Relaxed structures: amorphous SiO2/HfO2 with an oxide layer of 75% Cs and 25% Pa

Each slab has the added oxide between SiO2 below and HfO2 above. Learned potentials melted, quenched and relaxed it. DFT then relaxed only its middle, for up to 12 steps.

A slab (Cs6Hf24O104Pa2Si24), relaxed in r2SCAN:
160
Lattice="10.5 0 0 0 10.5 0 0 0 30" pbc="T T F"
O 8.537 1.519 5.095
O 7.627 9.33 5.131
O 7.318 6.586 5.197
O 9.685 7.836 5.327
O 0.241 3.421 5.437
O 8.149 4.062 5.37
O 1.026 5.926 5.601
O 5.529 4.662 5.742
Si 7.677 0.293 5.825
Si 9.214 2.897 5.754
Si 8.112 7.9 5.761
Si 7.079 5.138 5.931
O 2.837 4.144 5.989
Si 1.261 4.443 6.239
Si 0.442 7.311 6.179
O 6.146 0.677 6.259
O 1.574 8.473 6.445
Si 4.309 4.074 6.667
O 4.557 2.524 6.979
O 8.451 0.153 7.243
O 9.367 2.627 7.352
O 7.882 7.853 7.382
O 7.405 5.312 7.523
Si 5.653 1.527 7.578
O 10.353 6.924 7.63
O 3.285 7.091 7.743
Si 2.449 8.462 7.829
O 0.984 4.418 7.858
Si 8.473 1.536 8.112
O 4.376 4.827 8.102
O 7.002 2.208 8.181
O 3.362 9.729 8.177
Si 7.291 6.694 8.371
O 5.745 7.101 8.519
Si 4.351 6.326 8.678
O 5.174 0.76 8.9
O 1.44 8.326 9.102
Si 0.111 7.386 9.184
O 2.712 1.533 9.336
Si 3.703 0.273 9.35
O 9.208 1.181 9.489
Si 0.692 4.452 9.456
O 7.909 6.581 9.823
O 0.471 5.979 9.934
O 9.932 3.581 10.101
O 9.59 8.199 10.112
O 2.005 3.907 10.209
O 4.223 6.357 10.321
Si 9.918 2.032 10.665
Si 2.375 2.387 10.709
O 3.761 10.075 10.78
Si 8.071 7.972 10.9
O 6.322 8.125 10.919
Cs 6.119 3.381 10.997
O 0.918 1.715 11.138
Si 5.113 7.201 11.443
O 8.16 9.594 11.416
O 3.517 2.394 11.768
O 8.977 1.639 11.957
O 8.334 7.118 12.324
O 3.988 8.045 12.287
Si 3.788 9.673 12.338
Si 8.798 0.061 12.508
O 5.827 6.179 12.527
Cs 0.989 7.134 12.745
O 10.228 10.014 13.033
O 2.413 10.034 13.083
O 5.102 10.297 13.077
Si 7.111 6.834 13.373
O 7.69 0.211 13.715
O 6.597 8.262 13.99
Si 1.043 10.328 14.024
Cs 10.217 3.715 14.142
Si 6.338 9.86 14.068
O 0.977 1.278 14.606
Cs 3.659 2.316 14.572
O 7.551 5.882 14.57
O 1.069 9.094 15.075
O 5.912 10.238 15.568
O 1.487 6.173 16.462
O 9.461 7.892 16.563
O 9.629 4.992 16.729
Pa 8.082 6.399 16.759
Hf 0.983 8.098 16.81
Cs 8.968 1.217 16.887
Cs 4.273 5.309 16.882
O 3.699 0.837 17.015
O 3.107 8.46 17.12
Pa 4.812 9.608 17.351
O 1.692 3.213 17.541
O 7.102 4.801 17.607
O 6.604 7.942 17.63
Hf 0.713 4.924 17.932
O 0.999 9.552 18.448
Hf 2.623 1.73 18.503
O 0.839 6.942 18.771
O 9.582 3.45 18.941
O 3.984 2.991 18.991
O 6.108 10.173 19.011
O 8.618 6.614 19.109
O 3.76 6.932 19.135
O 8.881 10.002 19.111
O 3.519 10.099 19.256
Hf 7.622 8.528 19.402
Hf 7.787 4.351 19.485
Hf 2.36 8.351 19.473
O 1.165 1.496 19.985
O 6.794 2.753 19.994
O 0.857 4.876 20.158
O 6.13 5.23 20.221
Hf 10.281 10.138 20.465
Hf 10.239 6.647 20.58
Hf 10.487 3.029 20.677
Hf 5.002 3.295 20.651
Hf 4.85 6.616 20.725
O 6.181 8.286 20.744
Hf 4.938 10.073 20.712
O 0.969 8.383 20.909
O 8.982 8.385 21.08
O 4.191 1.415 21.16
O 9.336 1.379 21.173
O 3.807 4.909 21.226
O 8.996 4.869 21.158
O 3.684 8.482 21.192
O 10.273 3.148 22.821
O 5.02 3.153 22.801
O 5.018 6.657 22.803
O 10.271 6.653 22.824
O 5.017 10.164 22.799
O 10.272 10.155 22.823
O 2.491 3.155 23.005
O 7.745 3.15 23.009
O 2.488 6.657 23.001
O 7.745 6.654 23.011
O 2.489 10.156 23.003
O 7.745 10.153 23.007
Hf 3.608 1.407 23.283
Hf 8.863 1.402 23.303
Hf 3.607 4.907 23.284
Hf 8.86 4.902 23.306
Hf 3.606 8.408 23.282
Hf 8.861 8.405 23.306
Hf 1.027 3.153 24.403
Hf 6.268 3.151 24.39
Hf 1.027 6.654 24.404
Hf 6.268 6.655 24.39
Hf 1.027 10.154 24.404
Hf 6.268 10.155 24.388
O 2.176 1.403 24.821
O 4.976 1.411 24.76
O 7.418 1.401 24.822
O 10.232 1.406 24.78
O 2.174 4.906 24.819
O 4.975 4.908 24.757
O 7.414 4.901 24.821
O 10.23 4.904 24.78
O 2.175 8.404 24.82
O 4.976 8.414 24.753
O 7.415 8.405 24.823
O 10.231 8.406 24.781

A slab (Cs6Hf24O104Pa2Si24), relaxed in r2SCAN:
160
Lattice="10.5 0 0 0 10.5 0 0 0 30" pbc="T T F"
O 0.289 7.352 5.183
O 8.168 8.371 5.181
O 7.539 0.433 5.341
O 5.524 9.154 5.313
O 8.546 5.795 5.391
O 2.95 8.216 5.388
O 7.878 3.098 5.717
Si 9.219 7.242 5.716
Si 7.068 9.426 5.783
O 3.415 0.221 6.043
Si 4.06 9.236 6.042
O 9.895 1.526 6.11
O 10.325 4.081 6.088
Si 1.636 7.568 6.109
Si 8.265 1.59 6.218
O 1.94 2.366 6.236
Si 8.732 4.411 6.209
Si 0.412 2.685 6.653
O 2.099 6.208 6.882
Si 2.875 1.327 7.087
O 9.375 7.399 7.333
O 1.203 8.597 7.299
O 7.112 9.356 7.415
O 4.313 8.902 7.593
O 4.19 2.051 7.733
O 7.849 1.303 7.797
O 8.316 4.594 7.753
O 9.588 9.929 8.047
Si 10.303 8.498 8.096
O 1.874 0.763 8.277
O 0.317 2.795 8.281
O 5.764 4.244 8.282
O 3.12 4.274 8.307
Si 2.657 5.803 8.356
Si 8.041 10.284 8.382
Si 4.426 3.384 8.635
O 3.954 6.67 8.812
Si 7.232 4.508 8.941
Si 4.219 8.253 9.052
Si 1.002 1.72 9.311
O 1.481 5.927 9.473
O 0.044 8.143 9.64
O 7.461 5.964 9.652
O 5.606 8.3 9.868
O 7.709 9.875 9.884
O 3.026 8.88 9.961
O 7.383 3.437 10.117
O 10.286 1.141 10.207
O 4.502 3.047 10.205
O 2.061 2.276 10.418
Si 0.633 6.889 10.458
Si 6.821 8.868 10.764
O 9.858 6.137 11.088
Si 8.218 6.181 11.079
Si 3.503 2.196 11.176
O 4.15 0.702 11.306
O 7.715 7.696 11.459
Si 2.489 8.845 11.516
O 7.944 1.487 11.593
Si 9.543 1.625 11.586
O 1.653 7.43 11.617
Si 7.719 3.249 11.736
O 9.449 3.26 11.844
Cs 4.725 5.714 11.978
O 6.204 9.659 12.011
O 1.671 10.121 12.009
O 7.716 5.059 12.104
Si 4.743 10.197 12.446
O 3.827 8.818 12.461
O 3.465 2.921 12.6
O 10.236 0.981 12.874
O 6.544 3.06 12.893
Si 0.914 10.492 13.473
Cs 0.975 4.146 13.6
O 4.91 0.417 13.857
O 0.341 9.191 14.125
Pa 4.955 2.562 14.325
Cs 8.017 10.01 14.277
O 1.788 0.999 14.442
O 4.808 4.452 14.721
Cs 7.735 4.977 15.274
O 9.878 1.774 15.947
O 6.529 2.171 15.995
O 3.719 2.288 16.291
Cs 10.306 7.847 16.506
Pa 1.436 1.7 16.55
Cs 4.371 6.727 16.993
Hf 8.291 1.668 17.123
O 1.078 3.756 17.165
O 0.965 10.284 17.245
O 7.947 10.127 17.268
Hf 5.22 2.666 17.642
O 8.472 3.555 17.732
O 6.005 4.372 17.81
O 1.895 6.46 18.635
O 6.478 1.377 18.652
O 1.934 1.494 18.742
Hf 0.719 4.827 18.85
O 9.407 6.094 18.797
O 6.639 6.611 18.802
O 9.326 1.12 18.94
Hf 7.672 4.857 19.074
Hf 7.613 9.958 19.238
Hf 0.674 10.326 19.244
O 9.67 8.964 19.341
O 5.772 9.177 19.377
O 4.378 2.837 19.486
O 1.994 9.08 19.989
O 9.834 3.939 20.053
O 2.018 4.06 20.134
O 7.297 3.344 20.444
Hf 2.337 7.222 20.428
Hf 6.043 7.516 20.434
Hf 2.562 2.248 20.48
Hf 9.277 7.286 20.484
Hf 5.848 1.91 20.572
Hf 9.173 2.264 20.608
O 7.744 8.584 20.814
O 4.19 6.612 20.87
O 7.583 0.792 20.992
O 0.608 1.147 20.955
O 7.701 6.034 21.011
O 0.584 6.405 21.021
O 4.114 0.978 21.121
O 5.877 2.147 22.681
O 9.38 2.145 22.681
O 2.381 2.151 22.682
O 2.373 7.399 22.677
O 5.88 7.396 22.679
O 9.382 7.396 22.679
O 2.378 4.872 22.872
O 5.88 4.871 22.872
O 9.38 4.868 22.868
O 2.38 10.124 22.873
O 5.879 10.121 22.871
O 9.38 10.12 22.87
Hf 0.63 0.741 23.164
Hf 4.13 0.741 23.165
Hf 7.63 0.738 23.163
Hf 0.628 5.99 23.161
Hf 4.129 5.988 23.16
Hf 7.631 5.987 23.161
Hf 2.379 3.405 24.265
Hf 5.879 3.403 24.264
Hf 9.38 3.404 24.263
Hf 2.378 8.653 24.261
Hf 5.879 8.653 24.261
Hf 9.38 8.652 24.262
O 0.63 2.113 24.636
O 4.13 2.114 24.637
O 7.629 2.112 24.633
O 0.629 7.362 24.635
O 4.125 7.363 24.628
O 7.631 7.362 24.631
O 0.627 4.554 24.69
O 4.129 4.555 24.69
O 7.631 4.554 24.691
O 0.628 9.804 24.691
O 4.13 9.803 24.69
O 7.629 9.803 24.69

A slab (Cs6Hf24O104Pa2Si24), relaxed in r2SCAN:
160
Lattice="10.5 0 0 0 10.5 0 0 0 30" pbc="T T F"
O 8.62 4.161 5.039
O 5.714 4.137 5.232
O 0.747 5.16 5.197
O 2.702 7.331 5.325
O 5.277 7.773 5.511
O 7.341 6.293 5.649
O 3.892 2.138 5.659
Si 7.195 4.681 5.71
O 3.81 9.864 5.837
Si 10.064 4.243 5.859
O 3.202 4.806 5.948
Si 2.022 5.938 5.914
Si 4.367 3.67 6.082
Si 3.845 8.242 6.079
O 0.061 2.708 6.208
O 7.486 8.92 6.297
Si 6.628 7.547 6.365
O 9.301 0.423 6.478
Si 3.911 0.792 6.617
Si 8.727 9.537 7.129
O 7.202 4.192 7.248
O 9.757 8.275 7.211
Si 9.943 1.676 7.332
O 9.688 4.899 7.31
O 1.394 6.51 7.297
O 2.667 0.768 7.628
O 5.21 1.019 7.613
O 4.679 3.568 7.671
O 3.847 7.892 7.683
O 6.277 7.185 7.932
Si 0.535 7.675 8.017
Si 8.517 4.153 8.167
O 8.979 2.593 8.284
O 1.433 8.998 8.261
O 0.371 0.977 8.464
Si 5.148 2.332 8.6
O 8.257 10.079 8.579
Si 1.675 0.043 8.665
Si 4.896 7.31 8.79
O 10.116 7.686 9.403
O 6.473 2.546 9.55
O 8.249 4.999 9.491
O 4.061 6.074 9.483
O 3.977 2.14 9.708
Si 9.057 8.994 9.663
O 5.336 8.2 10.083
O 2.151 0.073 10.199
O 7.91 8.224 10.406
O 9.846 10.021 10.605
O 1.571 6.197 10.655
Si 3.19 5.83 10.898
Cs 0.148 2.815 11.139
O 3.139 4.18 11.129
Si 8.044 5.292 11.071
Si 6.714 2.486 11.187
Si 3.806 2.726 11.204
Si 6.527 7.957 11.159
O 6.832 6.325 11.485
O 7.662 3.774 11.629
O 9.491 5.744 11.621
O 7.321 1.069 11.657
Si 2.364 0.132 11.834
O 5.279 2.79 11.909
Si 0.465 6.465 11.882
O 2.896 1.696 12.061
O 3.834 6.577 12.131
O 0.258 8.085 12.114
Si 10.205 9.603 12.145
O 6.469 9.026 12.369
O 0.851 0.186 12.517
O 3.162 9.484 12.524
Si 7.324 10.389 12.892
O 8.874 9.816 13.001
O 1.113 5.906 13.207
Pa 2.586 7.599 14.006
O 6.86 0.487 14.242
Cs 5.737 5.159 14.173
Cs 4.256 1.005 14.993
O 3.358 6.102 15.004
O 0.83 8.292 15.088
O 3.278 8.842 15.487
Cs 1.547 4.184 16.119
Cs 8.286 8.452 16.139
Cs 8.417 2.873 16.273
O 9.816 5.626 16.948
Pa 1.546 9.245 16.893
O 10.27 10.446 17.124
O 2.71 0.408 17.166
O 1.852 7.511 18.351
O 8.183 1.807 18.803
O 4.811 1.91 18.82
O 1.159 1.963 18.826
Hf 9.712 5.76 18.83
O 8.02 7.079 18.785
O 8.012 4.531 18.869
O 4.684 4.684 18.875
O 4.769 7.157 18.9
O 8.112 9.831 18.925
O 1.264 4.865 18.952
O 4.798 9.929 18.951
Hf 9.982 0.633 19.125
O 1.293 9.929 19.076
Hf 3.047 0.765 19.172
Hf 3.033 5.997 19.271
Hf 6.465 0.672 19.365
Hf 6.401 5.953 19.369
O 10.114 7.402 20.138
Hf 8.239 3.215 20.429
Hf 1.165 3.332 20.362
Hf 4.705 3.291 20.392
Hf 8.266 8.469 20.37
Hf 4.733 8.558 20.431
Hf 1.275 8.503 20.459
O 9.947 2.103 20.622
O 2.961 2.213 20.601
O 6.468 2.124 20.739
O 2.955 7.355 20.742
O 9.886 4.619 20.781
O 6.486 7.386 20.77
O 9.952 9.86 20.84
O 3 4.69 20.875
O 6.419 4.651 20.904
O 3.033 9.925 20.863
O 6.472 9.89 20.919
O 1.213 3.494 22.539
O 4.712 3.5 22.536
O 8.22 3.494 22.538
O 1.216 8.744 22.546
O 4.715 8.748 22.544
O 8.224 8.743 22.547
O 1.212 0.772 22.742
O 4.713 0.774 22.736
O 8.216 0.77 22.74
O 1.214 6.022 22.739
O 4.716 6.026 22.732
O 8.217 6.023 22.736
Hf 2.965 4.912 23.02
Hf 6.465 4.913 23.019
Hf 9.966 4.909 23.024
Hf 2.962 10.16 23.029
Hf 6.464 10.161 23.028
Hf 9.966 10.158 23.033
Hf 1.213 2.249 24.127
Hf 4.713 2.249 24.12
Hf 8.214 2.247 24.125
Hf 1.216 7.495 24.131
Hf 4.717 7.496 24.126
Hf 8.219 7.494 24.13
O 6.462 1.103 24.549
O 2.962 3.544 24.495
O 6.462 3.543 24.491
O 9.963 3.543 24.5
O 2.969 6.349 24.548
O 6.466 6.35 24.547
O 2.964 8.792 24.503
O 6.467 8.792 24.5
O 9.969 8.79 24.509
O 2.964 1.104 24.551
O 9.962 1.101 24.555
O 9.965 6.348 24.552

A slab (Cs6Hf24O104Pa2Si24), relaxed in r2SCAN:
160
Lattice="10.5 0 0 0 10.5 0 0 0 30" pbc="T T F"
O 6.755 5.609 5.18
O 3.919 6.022 5.17
O 9.316 6.219 5.188
O 10.026 8.776 5.186
O 8.464 3.611 5.354
O 1.366 6.71 5.353
O 8.96 0.891 5.569
Si 8.218 5.173 5.753
Si 10.4 7.28 5.754
O 2.693 2.35 5.867
O 5.055 3.831 5.921
Si 5.292 5.45 5.854
O 0.951 0.298 6.034
Si 9.948 10.167 6.037
Si 2.692 6.386 6.205
Si 8.991 2.382 6.274
Si 4.161 2.634 6.539
O 0.071 2.704 6.546
O 4.995 1.237 6.561
Si 1.38 1.749 6.632
O 3.12 7.67 7.098
O 5.401 6.365 7.221
O 5.299 9.043 7.173
O 2.547 5.173 7.298
O 8.339 5.241 7.372
O 10.437 7.407 7.385
O 9.418 9.768 7.535
O 8.08 2.36 7.627
Si 5.199 0.071 7.688
Si 4.609 7.704 7.756
O 3.86 3.095 8.061
O 1.715 1.569 8.196
O 6.625 0.3 8.395
Si 9.597 8.398 8.385
Si 3.162 4.442 8.625
O 3.906 0.121 8.666
O 8.208 7.57 8.654
Si 8.342 5.941 8.813
Si 7.64 1.464 8.887
Si 2.559 0.732 9.333
O 4.915 7.691 9.335
O 4.313 5.285 9.452
O 6.89 5.597 9.477
O 9.023 1.097 9.755
O 9.474 5.348 9.792
O 10.199 8.513 9.82
O 2.106 4.281 9.856
Si 5.502 6.277 9.944
O 1.671 10.085 10.057
O 7.053 2.301 10.201
O 3.109 1.6 10.519
Si 0.671 9.15 10.909
Si 8.434 1.942 11.063
Si 2.66 4.332 11.422
Si 9.377 4.994 11.382
O 5.813 6.749 11.49
O 9.107 3.36 11.563
O 4.171 3.665 11.563
O 1.47 7.917 11.56
O 7.868 8.585 11.837
Si 3.424 2.212 11.97
O 0.196 5.515 12.124
O 2.684 5.779 12.112
O 8.159 5.834 12.059
O 10.251 9.837 12.061
O 8.193 0.875 12.267
O 2.01 3.083 12.294
Si 7.199 7.146 12.322
Si 1.349 6.624 12.594
Si 8.696 9.807 12.617
Cs 4.087 8.87 12.922
O 4.135 1.285 12.994
Cs 6.398 3.638 13.366
O 6.816 7.249 13.865
O 1.308 7.102 14.083
O 8.556 9.557 14.187
Cs 3.793 1.531 15.742
Pa 7.208 8.452 15.77
O 5.416 9.527 15.933
O 5.559 3.869 16.116
Cs 0.399 9.316 16.23
Cs 0.35 5.441 16.269
O 5.444 6.978 16.384
O 8.172 7.08 16.968
O 8.015 10.009 17.061
O 2.821 3.785 17.217
Pa 4.568 5.149 17.181
Cs 8.065 2.926 17.419
Hf 4.362 8.517 17.437
O 3.004 10.008 17.483
O 3.145 6.804 17.587
O 6.087 8.614 18.732
O 9.093 5.146 18.818
O 6.17 5.452 18.769
O 6.485 1.223 18.974
O 1.114 1.521 18.978
Hf 2.301 3.278 19.101
O 1.222 5.11 19.14
Hf 7.916 6.629 19.096
Hf 7.616 10.07 19.063
O 8.828 8.425 19.162
O 1.183 8.484 19.191
O 3.639 8.501 19.366
O 3.668 1.82 19.498
O 3.767 4.706 19.468
Hf 2.538 10.376 19.47
Hf 2.46 6.757 19.626
O 9.232 0.063 20.254
Hf 5.353 1.413 20.567
O 9.282 3.165 20.57
Hf 10.238 4.956 20.55
Hf 5.339 5.156 20.641
Hf 10.281 8.519 20.6
Hf 10.434 1.608 20.685
Hf 5.153 8.517 20.707
O 9.208 6.696 20.821
O 4.045 10.29 20.871
O 6.066 3.29 21.048
O 4.009 6.733 20.972
O 6.571 6.826 20.981
O 6.563 10.119 21.048
O 1.363 3.267 21.056
O 1.213 10.28 21.102
O 1.181 6.806 21.159
O 0.08 1.521 22.755
O 5.33 1.516 22.757
O 0.083 5.022 22.756
O 5.334 5.016 22.757
O 0.087 8.514 22.758
O 5.336 8.521 22.76
O 2.605 1.515 22.95
O 7.854 1.517 22.954
O 2.609 5.016 22.953
O 7.858 5.017 22.951
O 2.614 8.515 22.951
O 7.861 8.514 22.953
Hf 1.491 3.266 23.238
Hf 6.74 3.267 23.241
Hf 1.493 6.767 23.241
Hf 6.744 6.766 23.241
Hf 1.493 10.264 23.237
Hf 6.742 10.265 23.242
Hf 4.076 1.514 24.34
Hf 9.325 1.516 24.339
Hf 4.076 5.014 24.341
Hf 9.328 5.016 24.34
Hf 4.079 8.515 24.342
Hf 9.33 8.515 24.341
O 0.118 3.269 24.707
O 5.367 3.265 24.709
O 0.121 6.766 24.713
O 5.371 6.763 24.71
O 0.12 10.268 24.705
O 5.371 10.267 24.715
O 2.927 3.264 24.767
O 8.177 3.268 24.768
O 2.93 6.766 24.771
O 8.181 6.766 24.77
O 2.929 10.264 24.767
O 8.18 10.265 24.768

A slab (Cs6Hf24O104Pa2Si24), relaxed in r2SCAN:
160
Lattice="10.5 0 0 0 10.5 0 0 0 30" pbc="T T F"
O 10.09 9.16 5.044
O 9.346 1.275 5.128
O 10.116 6.56 5.113
O 9.196 4.045 5.26
O 2.081 8.043 5.353
Si 0.441 7.893 5.625
O 7.469 5.895 5.794
Si 9.2 10.285 5.82
Si 9.087 5.543 5.905
O 4.703 9.292 5.944
O 7.614 9.796 5.916
Si 9.341 2.633 6.049
O 5.853 1.203 6.11
O 4.55 5.86 6.101
Si 3.198 8.731 6.426
Si 6.062 10.117 6.455
O 5.995 3.833 6.571
Si 6.083 5.442 6.567
O 8.076 2.392 7.029
O 0.166 2.857 6.951
O 2.293 9.936 7.02
Si 6.465 2.39 7.053
O 10.027 10.475 7.225
Si 3.392 6.002 7.302
O 0.282 7.858 7.267
O 1.754 5.787 7.368
O 9.614 5.577 7.481
O 3.493 7.612 7.578
Si 1.002 10.329 7.919
O 6.267 6.156 8.01
Si 0.398 6.431 8.077
O 6.15 9.936 8.072
O 3.85 4.76 8.271
O 1.461 1.271 8.501
Si 0.568 2.601 8.493
O 6.029 2.026 8.571
O 8.495 7.729 8.968
O 1.602 3.714 9.149
Si 6.377 0.57 9.246
O 0.488 9.415 9.2
Si 7.173 6.748 9.295
O 9.856 2.488 9.515
Si 3.094 4.071 9.48
O 7.946 0.631 9.633
O 0.323 6.844 9.619
Si 9.891 8.283 9.702
O 6.128 7.727 10.046
O 7.583 5.458 10.166
O 5.456 0.403 10.509
Si 8.78 1.732 10.505
O 3.684 3.924 10.889
O 7.83 2.91 11.035
O 9.534 8.66 11.194
O 4.335 6.34 11.36
Si 5.202 7.705 11.373
O 4.14 8.919 11.422
Si 7.613 4.486 11.536
O 9.544 0.854 11.628
Si 4.539 10.488 11.805
O 6.032 4.441 12.059
Si 4.483 4.893 12.107
O 3.398 0.958 12.189
Si 9.587 9.851 12.371
O 8.681 4.93 12.579
O 6.19 7.795 12.664
Cs 0.507 6.449 12.784
O 8.122 9.655 13.058
O 5.592 10.296 13.085
O 0.313 9.633 13.294
Cs 1.181 2.263 13.374
O 3.675 4.749 13.426
Si 6.669 9.138 13.483
Cs 5.287 2.445 14.532
Cs 2.828 9.244 14.632
O 6.61 8.754 15.046
O 2.8 1.378 15.665
O 6.818 0.66 16.177
O 10.178 1.368 16.305
Cs 3.338 5.811 16.443
Si 6.619 9.557 16.506
Cs 8.589 6.31 16.559
O 5.236 9.162 17.229
Pa 1.715 1.371 17.275
O 8.041 9.24 17.261
Pa 8.489 1.359 17.416
O 8.263 3.37 17.357
O 1.54 3.477 17.366
O 1.402 9.795 17.395
O 9.666 0.142 18.972
O 3.154 7.83 18.979
O 3.27 2.521 19.075
O 10.097 2.573 19.063
O 6.654 7.838 19.142
O 10.157 7.997 19.11
O 6.576 2.554 19.152
O 3.193 5.043 19.194
O 6.582 5.073 19.168
O 10.101 5.136 19.168
O 3.187 10.4 19.156
O 6.698 10.42 19.176
Hf 1.51 9.002 19.298
Hf 4.923 9.05 19.304
Hf 1.349 3.865 19.401
Hf 8.341 9.016 19.438
Hf 8.343 3.858 19.476
Hf 4.901 3.741 19.63
Hf 3.163 1.19 20.69
Hf 6.621 1.181 20.724
Hf 10.092 1.212 20.683
Hf 3.149 6.468 20.66
Hf 6.628 6.472 20.674
Hf 10.162 6.522 20.673
O 1.392 2.33 20.784
O 4.86 7.587 20.837
O 8.375 2.356 20.892
O 1.438 7.571 20.858
O 8.398 7.565 20.917
O 1.283 10.293 20.965
O 4.875 2.352 21.062
O 1.377 5.07 21.114
O 8.353 5.071 21.131
O 4.905 10.3 21.084
O 4.89 5.055 21.165
O 8.389 10.287 21.154
O 3.132 0.944 22.807
O 6.632 0.948 22.804
O 10.12 0.949 22.802
O 3.131 6.193 22.802
O 6.62 6.199 22.803
O 10.115 6.196 22.8
O 3.124 3.667 22.991
O 6.621 3.672 22.995
O 10.121 3.673 22.993
O 3.129 8.92 22.994
O 6.627 8.921 23
O 10.126 8.923 22.989
Hf 1.372 4.786 23.281
Hf 4.872 4.79 23.285
Hf 8.37 4.791 23.284
Hf 1.377 10.039 23.286
Hf 4.88 10.039 23.289
Hf 8.377 10.043 23.287
Hf 3.125 2.205 24.386
Hf 6.624 2.205 24.386
Hf 10.121 2.206 24.385
Hf 3.126 7.453 24.383
Hf 6.625 7.453 24.387
Hf 10.123 7.456 24.38
O 1.373 6.163 24.745
O 1.374 0.914 24.753
O 4.88 0.915 24.758
O 8.377 0.915 24.76
O 1.373 3.355 24.811
O 4.87 3.356 24.815
O 8.371 3.357 24.813
O 4.875 6.164 24.759
O 8.37 6.165 24.755
O 1.374 8.603 24.811
O 4.874 8.605 24.817
O 8.379 8.606 24.813

A slab (Cs6Hf24O104Pa2Si24), relaxed in r2SCAN:
160
Lattice="10.5 0 0 0 10.5 0 0 0 30" pbc="T T F"
O 8.869 8.301 5.094
O 10.175 5.834 5.215
O 6.502 7.397 5.341
O 6.655 10.052 5.344
O 0.759 0.532 5.352
O 0.396 3.266 5.397
O 6.299 2.237 5.481
O 8.28 4 5.496
O 0.887 8.255 5.656
Si 7.415 8.677 5.739
Si 10.03 7.358 5.782
Si 9.808 4.388 5.89
O 5.803 4.938 5.894
Si 6.811 3.659 6.087
Si 0.844 1.93 6.202
Si 6.358 0.833 6.325
Si 0.954 9.727 6.338
Si 6.037 6.415 6.537
O 2.39 1.992 6.765
O 4.859 0.7 7.042
O 2.43 9.941 7.005
O 7.738 0.859 7.224
O 4.779 7.23 7.179
O 9.678 7.114 7.345
O 10.222 1.77 7.402
O 7.6 8.695 7.381
O 10.159 9.803 7.359
Si 3.263 0.778 7.476
O 9.866 4.404 7.505
O 6.827 3.411 7.684
O 7.197 6.24 7.695
Si 9.21 0.554 7.871
Si 8.287 7.394 8.114
O 2.878 5.903 8.246
O 4.265 3.652 8.503
Si 3.914 7.117 8.522
O 1.474 3.813 8.889
Si 5.807 4.177 8.89
Si 10.481 4.424 8.987
O 3.384 0.835 9.082
Si 2.957 4.521 9.153
O 5.356 5.712 9.268
O 9.121 0.282 9.455
O 3.83 8.243 9.55
O 0.018 5.921 9.705
O 8.424 7.533 9.687
O 9.437 3.567 9.906
Cs 5.999 10.032 9.856
O 6.701 3.59 10.208
O 0.193 8.643 10.177
O 1.171 0.509 10.277
Si 9.898 7.256 10.363
Si 10.322 10.21 10.427
Si 2.77 0.702 10.618
O 2.91 4.827 10.732
Si 8.178 3.548 10.929
O 2.917 2.156 11.337
O 3.462 10.153 11.576
O 8.271 2.184 11.848
O 8.299 4.826 11.942
O 9.573 7.142 11.93
O 9.674 10.419 11.909
Cs 4.739 6.704 12.002
O 0.345 2.24 12.523
Pa 2.01 3.695 12.558
Si 9.502 1.402 12.669
Si 9.397 5.737 12.747
Cs 5.403 1.972 12.92
O 0.337 5.109 12.909
O 3.608 4.311 13.399
Cs 1.609 9.397 13.669
Cs 7.386 8.972 13.871
O 8.738 6.254 14.13
O 9.1 0.965 14.159
O 1.456 3.343 14.952
O 6.594 3.062 15.296
Si 9.032 6.334 15.738
O 4.062 0.933 15.795
O 9.292 3.177 15.91
Si 0.358 3.939 15.944
O 0.778 0.743 16.003
O 10.456 5.511 15.959
O 7.375 0.465 16.152
Hf 9.341 1.062 16.231
Si 7.685 3.77 16.204
O 7.855 5.353 16.314
O 8.945 7.817 16.271
O 6.161 8.483 16.461
Hf 5.725 1.638 16.707
Hf 2.442 1.775 16.659
O 4.117 2.976 17.393
O 0.95 3.367 17.351
Cs 3.456 8.602 17.5
O 7.316 3.119 17.635
Pa 7.411 8.965 17.834
O 9.147 0.375 18.193
O 2.381 0.782 18.327
O 5.909 0.572 18.394
O 2.365 5.396 18.816
O 5.733 5.39 18.879
Hf 4.062 4.151 19.066
O 9.341 4.838 19.096
O 8.576 7.798 19.183
O 6.04 8.277 19.225
Hf 0.78 3.995 19.318
Hf 7.354 4.046 19.482
O 0.218 2.24 19.933
O 2.59 3.045 19.946
O 5.519 3.004 19.916
O 0.625 7.603 20.095
Hf 9.307 0.821 20.202
Hf 2.173 1.101 20.293
Hf 5.93 1.077 20.342
O 7.897 2.338 20.28
Hf 9.467 6.542 20.338
O 3.825 7.792 20.323
Hf 5.559 6.779 20.398
Hf 2.281 6.651 20.472
O 4.05 0.371 20.794
O 7.546 10.375 20.832
O 0.638 5.183 20.943
O 4.055 5.288 20.902
O 7.494 5.556 20.873
O 0.566 10.446 20.873
O 2.299 1.25 22.52
O 5.802 1.245 22.519
O 9.307 1.249 22.523
O 2.303 6.501 22.532
O 5.805 6.496 22.529
O 9.31 6.498 22.528
O 2.306 3.973 22.728
O 5.802 3.969 22.718
O 9.307 3.972 22.723
O 2.307 9.22 22.72
O 5.808 9.218 22.714
O 9.311 9.221 22.717
Hf 0.557 5.09 23.016
Hf 4.055 5.087 23.015
Hf 7.555 5.086 23.009
Hf 0.558 10.34 23.006
Hf 4.057 10.335 22.999
Hf 7.559 10.336 23.003
Hf 2.304 2.498 24.11
Hf 5.803 2.498 24.105
Hf 9.305 2.5 24.11
Hf 2.307 7.754 24.115
Hf 5.808 7.752 24.109
Hf 9.309 7.752 24.11
O 0.555 1.207 24.48
O 4.053 1.205 24.471
O 7.554 1.205 24.476
O 0.554 3.649 24.542
O 4.056 3.646 24.542
O 7.551 3.647 24.532
O 0.556 6.46 24.49
O 4.057 6.459 24.486
O 7.56 6.456 24.48
O 0.558 8.903 24.538
O 4.06 8.901 24.533
O 7.558 8.899 24.531
